Relaxed structures: F-43m HfPdSn(110) on F-43m ZnTe(110)

1 cell of HfPdSn(110) on 1 of ZnTe(110), with [1-10] along [1-10]; the film is strained by −3.4% and −3.4% in the plane and +2.7% along its normal. The learned potential PET-MAD placed the film on the substrate, for up to three pairs of terminations. DFT then relaxed up to 6 Å on each side of the interface, with the rest of the substrate held and the rest of the film rigid, and the same atoms of each slab alone.

The interface (10 Hf, 10 Pd, 10 Sn, 9 Te and 9 Zn atoms), relaxed in r2SCAN+rVV10:
48
Lattice="4.303 0 0 0 6.0853 0 0 0 53.76" pbc="T T F"
Te 2.148 4.4 6.644
Zn 4.298 5.62 7.373
Zn 2.15 3.059 8.905
Te 4.3 1.528 9.01
Te 2.152 4.547 11.114
Zn 0.001 6.075 11.157
Te 0 1.521 13.28
Zn 2.151 3.043 13.28
Zn 0 0 15.431
Te 2.151 4.564 15.431
Te 0 1.521 17.583
Zn 2.151 3.043 17.583
Te 2.153 4.561 19.736
Zn 0.002 6.068 19.716
Te 0.003 1.537 21.845
Zn 2.154 3.04 21.894
Zn 0.003 0.237 24.062
Te 2.156 4.539 24.052
Sn 0.006 1.561 26.312
Hf 0.006 4.672 26.32
Pd 2.158 3.138 26.39
Pd 0.006 0.032 28.599
Hf 2.158 1.586 28.581
Sn 2.158 4.58 28.633
Sn 0.006 1.514 30.89
Pd 2.158 3.08 30.893
Hf 0.006 4.617 30.899
Pd 0.007 0.035 33.183
Hf 2.156 1.578 33.183
Sn 2.159 4.562 33.183
Sn 0.007 1.519 35.472
Pd 2.159 3.078 35.472
Hf 0.005 4.621 35.472
Pd 0.007 0.035 37.761
Hf 2.156 1.578 37.761
Sn 2.159 4.562 37.761
Sn 0.007 1.519 40.049
Pd 2.159 3.078 40.05
Hf 0.005 4.621 40.05
Pd 0.007 0.035 42.338
Hf 2.156 1.578 42.339
Sn 2.159 4.562 42.338
Sn 0.006 1.53 44.619
Pd 2.159 3.086 44.604
Hf 0.007 4.619 44.67
Pd 0.002 0.003 46.846
Hf 2.156 1.552 46.816
Sn 2.152 4.457 47.161

The strained slab of F-43m HfPdSn(110) alone (10 Hf, 10 Pd and 10 Sn atoms), relaxed in r2SCAN+rVV10:
30
Lattice="4.303 0 0 0 6.0853 0 0 0 34.56" pbc="T T F"
Sn 0.008 1.374 6.685
Pd 2.16 3.06 7.061
Hf 0.008 4.58 7.08
Hf 2.159 1.596 9.228
Pd 0.008 0.037 9.265
Sn 2.159 4.589 9.289
Sn 0.007 1.528 11.548
Pd 2.159 3.094 11.557
Hf 0.008 4.63 11.559
Pd 0.008 0.048 13.844
Hf 2.158 1.591 13.844
Sn 2.16 4.574 13.844
Sn 0.008 1.532 16.133
Pd 2.16 3.09 16.133
Hf 0.006 4.633 16.133
Pd 0.008 0.048 18.422
Hf 2.158 1.591 18.422
Sn 2.16 4.574 18.422
Sn 0.008 1.532 20.711
Pd 2.16 3.09 20.711
Hf 0.006 4.633 20.711
Pd 0.008 0.048 23
Hf 2.158 1.591 23
Sn 2.16 4.574 22.999
Sn 0.007 1.542 25.28
Pd 2.16 3.099 25.265
Hf 0.009 4.631 25.332
Pd 0.003 0.016 27.508
Hf 2.158 1.564 27.478
Sn 2.153 4.469 27.823
